Relaxed structures: R-3m RbLaO2(0001) on P63/mmc BaAgSb(10-12)

10 cells of RbLaO2(0001) on 2 of BaAgSb(10-12), with [1-540] along [1-210]; the film is strained by +3.8% and −3.1% in the plane and −0.1% along its normal. The learned potential PET-MAD placed the film on the substrate, for up to three pairs of terminations. DFT then relaxed up to 6 Å on each side of the interface, with the rest of the substrate held and the rest of the film rigid, and the same atoms of each slab alone.

The interface (32 Ag, 32 Ba, 30 La, 60 O, 30 Rb and 32 Sb atoms), relaxed in r2SCAN+rVV10:
216
Lattice="-9.6881 0 0 -4.8441 -12.4575 0 0 0 60.48" pbc="T T F"
Sb -9.682 -4.711 7.89
Sb -4.838 -4.711 7.89
Ag -12.109 -10.87 8.139
Ag -7.264 -10.87 8.139
Ba -12.108 -7.176 8.196
Ba -7.264 -7.176 8.196
Ba -9.686 -1.226 8.378
Ba -4.842 -1.226 8.378
Sb -9.686 -9.969 8.722
Sb -4.842 -9.969 8.722
Ag -7.26 -3.751 8.845
Ag -2.416 -3.751 8.845
Ag -9.685 -8.059 10.82
Ag -4.841 -8.059 10.82
Sb -7.264 -1.766 10.856
Sb -2.42 -1.766 10.856
Ba -9.688 -4.482 11.393
Ba -4.843 -4.482 11.393
Ba -12.111 -10.683 11.471
Ba -7.267 -10.683 11.471
Sb -12.109 -7.16 11.907
Sb -7.265 -7.16 11.907
Ag -9.684 -0.879 11.932
Ag -4.84 -0.879 11.932
Sb -9.688 -11.484 13.988
Sb -4.844 -11.484 13.988
Ag -7.266 -5.255 13.988
Ag -2.422 -5.255 13.988
Ba -9.688 -7.898 14.505
Ba -4.844 -7.898 14.505
Ba -7.266 -1.67 14.505
Ba -2.422 -1.67 14.505
Ag -12.11 -10.542 15.022
Ag -7.266 -10.542 15.022
Sb -9.688 -4.313 15.022
Sb -4.844 -4.313 15.022
Sb -12.11 -8.658 17.089
Sb -7.266 -8.658 17.089
Ag -9.688 -2.429 17.089
Ag -4.844 -2.429 17.089
Ba -9.688 -11.302 17.606
Ba -4.844 -11.302 17.606
Ba -7.266 -5.073 17.606
Ba -2.422 -5.073 17.606
Ag -9.688 -7.716 18.123
Ag -4.844 -7.716 18.123
Sb -7.266 -1.488 18.123
Sb -2.422 -1.488 18.123
Ag -12.11 -12.062 20.19
Ag -7.266 -12.062 20.19
Sb -9.688 -5.833 20.19
Sb -4.844 -5.833 20.19
Ba -12.11 -8.476 20.707
Ba -7.266 -8.476 20.707
Ba -9.688 -2.248 20.707
Ba -4.844 -2.248 20.707
Sb -9.688 -11.12 21.224
Sb -4.844 -11.12 21.224
Ag -7.266 -4.891 21.224
Ag -2.422 -4.891 21.224
Ag -9.688 -9.236 23.291
Ag -4.844 -9.236 23.291
Sb -7.266 -3.007 23.291
Sb -2.422 -3.007 23.291
Ba -12.11 -11.88 23.808
Ba -7.266 -11.88 23.808
Ba -9.688 -5.651 23.808
Ba -4.844 -5.651 23.808
Sb -12.11 -8.294 24.325
Sb -7.266 -8.294 24.325
Ag -9.688 -2.066 24.325
Ag -4.844 -2.066 24.325
Ag -12.108 -6.425 26.373
Ag -7.268 -6.438 26.387
Sb -9.689 -0.153 26.408
Sb -4.84 -0.15 26.416
Ba -9.692 -9.073 26.887
Ba -4.84 -9.076 26.872
Ba -7.262 -2.829 26.924
Ba -2.421 -2.831 26.931
Sb -9.682 -5.52 27.434
Sb -4.849 -5.526 27.428
Ag -12.106 -11.719 27.499
Ag -7.266 -11.692 27.485
Ag -9.677 -3.603 29.522
Ag -4.84 -3.575 29.491
Sb -7.282 -9.813 29.639
Sb -12.096 -9.871 29.653
Ba -2.439 -6.178 29.85
Ba -7.254 -6.103 29.921
Ba -9.718 -0.195 30.022
Ba -4.804 -0.131 30.105
Ag -4.836 -9.017 30.255
Ag -9.699 -8.892 30.292
Sb -7.25 -2.591 30.435
Sb -2.42 -2.67 30.469
Rb -4.707 -2.908 33.627
Rb -5.61 -10.268 33.682
Rb -8.581 -7.927 33.694
Rb -11.294 -5.092 33.704
Rb -7.562 -0.388 33.709
O -13.16 -10.675 35.425
O -6.386 -8.191 35.388
O -9.262 -5.695 35.421
O -5.41 -0.711 35.404
O -2.484 -3.188 35.459
O -6.732 -11.726 35.63
O -9.647 -9.259 35.639
O -2.847 -6.727 35.595
O -5.776 -4.272 35.658
O -8.68 -1.771 35.675
La -10.978 -10.995 36.546
La -4.185 -8.49 36.528
La -7.104 -6.013 36.538
La -3.223 -1.031 36.516
La -10 -3.499 36.605
La -14.373 -12.235 36.799
La -7.588 -9.758 36.804
La -10.504 -7.253 36.776
La -3.715 -4.775 36.782
La -6.613 -2.284 36.797
O -8.925 -11.474 37.816
O -11.842 -8.972 37.806
O -5.041 -6.511 37.805
O -7.953 -3.997 37.842
O -1.177 -1.5 37.836
O -5.447 -10.101 37.919
O -8.364 -7.623 37.921
O -11.265 -5.142 37.934
O -4.478 -2.634 37.92
O -7.383 -0.141 37.931
Rb -6.781 -11.83 39.907
Rb -13.078 -10.584 39.907
Rb -9.688 -9.338 39.907
Rb -6.297 -8.093 39.907
Rb -2.906 -6.847 39.907
Rb -9.203 -5.601 39.907
Rb -5.812 -4.355 39.907
Rb -2.421 -3.11 39.907
Rb -8.719 -1.864 39.907
Rb -5.328 -0.618 39.907
O -14.37 -12.241 41.962
O -10.979 -10.995 41.962
O -7.588 -9.75 41.962
O -4.197 -8.504 41.962
O -10.495 -7.258 41.962
O -7.104 -6.013 41.962
O -3.713 -4.767 41.962
O -10.01 -3.521 41.962
O -6.62 -2.275 41.962
O -3.229 -1.03 41.962
La -8.881 -11.415 43.15
La -5.49 -10.169 43.15
La -11.787 -8.923 43.15
La -8.396 -7.677 43.15
La -5.005 -6.431 43.15
La -11.303 -5.186 43.15
La -7.912 -3.94 43.15
La -4.521 -2.694 43.15
La -1.13 -1.448 43.15
La -7.427 -0.203 43.15
O -6.782 -11.833 44.339
O -13.079 -10.588 44.339
O -9.688 -9.342 44.339
O -6.297 -8.096 44.339
O -2.907 -6.85 44.339
O -9.204 -5.604 44.339
O -5.813 -4.359 44.339
O -2.422 -3.113 44.339
O -8.719 -1.867 44.339
O -5.329 -0.622 44.339
Rb -14.37 -12.245 46.394
Rb -10.979 -10.999 46.394
Rb -7.588 -9.754 46.394
Rb -4.198 -8.508 46.394
Rb -10.495 -7.262 46.394
Rb -7.104 -6.016 46.394
Rb -3.713 -4.771 46.394
Rb -10.011 -3.525 46.394
Rb -6.62 -2.279 46.394
Rb -3.229 -1.033 46.394
O -5.535 -10.23 48.361
O -8.441 -7.739 48.361
O -11.348 -5.247 48.361
O -4.566 -2.756 48.361
O -7.472 -0.265 48.361
O -8.85 -11.372 48.451
O -11.756 -8.88 48.451
O -4.974 -6.389 48.451
O -7.881 -3.897 48.451
O -1.099 -1.406 48.451
La -13.092 -10.588 49.506
La -6.311 -8.097 49.506
La -9.217 -5.605 49.506
La -2.435 -3.114 49.506
La -5.342 -0.622 49.506
La -6.8 -11.849 49.73
La -9.706 -9.357 49.73
La -2.925 -6.866 49.73
La -5.831 -4.374 49.73
La -8.738 -1.883 49.73
O -11.031 -11.089 50.659
O -4.25 -8.598 50.659
O -7.156 -6.106 50.659
O -10.063 -3.615 50.659
O -3.281 -1.123 50.659
O -14.32 -12.167 50.866
O -7.538 -9.675 50.866
O -10.445 -7.184 50.866
O -3.663 -4.692 50.866
O -6.569 -2.201 50.866
Rb -5.394 -10.038 52.627
Rb -8.301 -7.546 52.627
Rb -11.207 -5.055 52.627
Rb -4.425 -2.563 52.627
Rb -7.332 -0.072 52.627

The strained slab of R-3m RbLaO2(0001) alone (30 La, 60 O and 30 Rb atoms), relaxed in r2SCAN+rVV10:
120
Lattice="-9.6881 0 0 -4.8441 -12.4575 0 0 0 32" pbc="T T F"
Rb -5.601 -10.325 6.574
Rb -8.508 -7.834 6.574
Rb -11.414 -5.341 6.574
Rb -4.633 -2.85 6.574
Rb -7.54 -0.359 6.574
O -13.151 -10.711 8.229
O -6.37 -8.219 8.228
O -9.276 -5.728 8.228
O -2.494 -3.236 8.228
O -5.401 -0.745 8.228
O -6.732 -11.751 8.466
O -9.639 -9.26 8.466
O -2.857 -6.768 8.466
O -5.764 -4.277 8.467
O -8.67 -1.785 8.467
La -10.972 -11.002 9.401
La -4.191 -8.51 9.402
La -7.097 -6.018 9.401
La -10.004 -3.527 9.402
La -3.222 -1.036 9.401
La -14.37 -12.263 9.648
La -7.588 -9.772 9.647
La -10.495 -7.28 9.647
La -3.713 -4.789 9.647
La -6.619 -2.297 9.648
O -8.925 -11.506 10.652
O -11.832 -9.015 10.652
O -5.05 -6.523 10.652
O -7.956 -4.032 10.653
O -1.175 -1.54 10.653
O -5.446 -10.136 10.759
O -8.352 -7.644 10.759
O -11.259 -5.153 10.759
O -4.477 -2.661 10.759
O -7.383 -0.17 10.759
Rb -6.781 -11.854 12.759
Rb -13.079 -10.608 12.759
Rb -9.688 -9.362 12.759
Rb -6.297 -8.116 12.759
Rb -2.906 -6.871 12.759
Rb -9.203 -5.625 12.759
Rb -5.813 -4.379 12.759
Rb -2.422 -3.133 12.759
Rb -8.719 -1.888 12.759
Rb -5.328 -0.642 12.759
O -14.37 -12.265 14.814
O -10.979 -11.019 14.814
O -7.589 -9.774 14.814
O -4.198 -8.528 14.814
O -10.495 -7.282 14.814
O -7.104 -6.036 14.814
O -3.713 -4.791 14.814
O -10.011 -3.545 14.814
O -6.62 -2.299 14.814
O -3.229 -1.053 14.814
La -8.881 -11.438 16.002
La -5.49 -10.193 16.002
La -11.787 -8.947 16.002
La -8.396 -7.701 16.002
La -5.006 -6.455 16.002
La -11.303 -5.21 16.002
La -7.912 -3.964 16.002
La -4.521 -2.718 16.002
La -1.13 -1.472 16.002
La -7.428 -0.226 16.002
O -6.782 -11.857 17.191
O -13.079 -10.611 17.191
O -9.688 -9.366 17.191
O -6.298 -8.12 17.191
O -2.907 -6.874 17.191
O -9.204 -5.628 17.191
O -5.813 -4.383 17.191
O -2.422 -3.137 17.191
O -8.72 -1.891 17.191
O -5.329 -0.645 17.191
Rb -14.37 -12.269 19.246
Rb -10.979 -11.023 19.246
Rb -7.589 -9.777 19.246
Rb -4.198 -8.532 19.246
Rb -10.495 -7.286 19.246
Rb -7.104 -6.04 19.246
Rb -3.713 -4.794 19.246
Rb -10.011 -3.549 19.246
Rb -6.62 -2.303 19.246
Rb -3.229 -1.057 19.246
O -5.535 -10.254 21.214
O -8.441 -7.763 21.214
O -11.348 -5.271 21.214
O -4.566 -2.78 21.214
O -7.473 -0.288 21.214
O -8.85 -11.396 21.303
O -11.756 -8.904 21.303
O -4.975 -6.412 21.303
O -7.881 -3.921 21.303
O -1.099 -1.429 21.303
La -13.093 -10.612 22.358
La -6.311 -8.12 22.358
La -9.217 -5.629 22.358
La -2.436 -3.137 22.358
La -5.342 -0.646 22.358
La -6.8 -11.873 22.583
La -9.707 -9.381 22.583
La -2.925 -6.889 22.583
La -5.831 -4.398 22.583
La -8.738 -1.907 22.583
O -11.032 -11.113 23.511
O -4.25 -8.622 23.511
O -7.156 -6.13 23.511
O -10.063 -3.639 23.511
O -3.281 -1.147 23.511
O -14.32 -12.191 23.718
O -7.539 -9.699 23.718
O -10.445 -7.208 23.718
O -3.663 -4.716 23.718
O -6.57 -2.225 23.718
Rb -5.394 -10.062 25.48
Rb -8.301 -7.57 25.48
Rb -11.207 -5.079 25.48
Rb -4.426 -2.587 25.48
Rb -7.332 -0.096 25.48
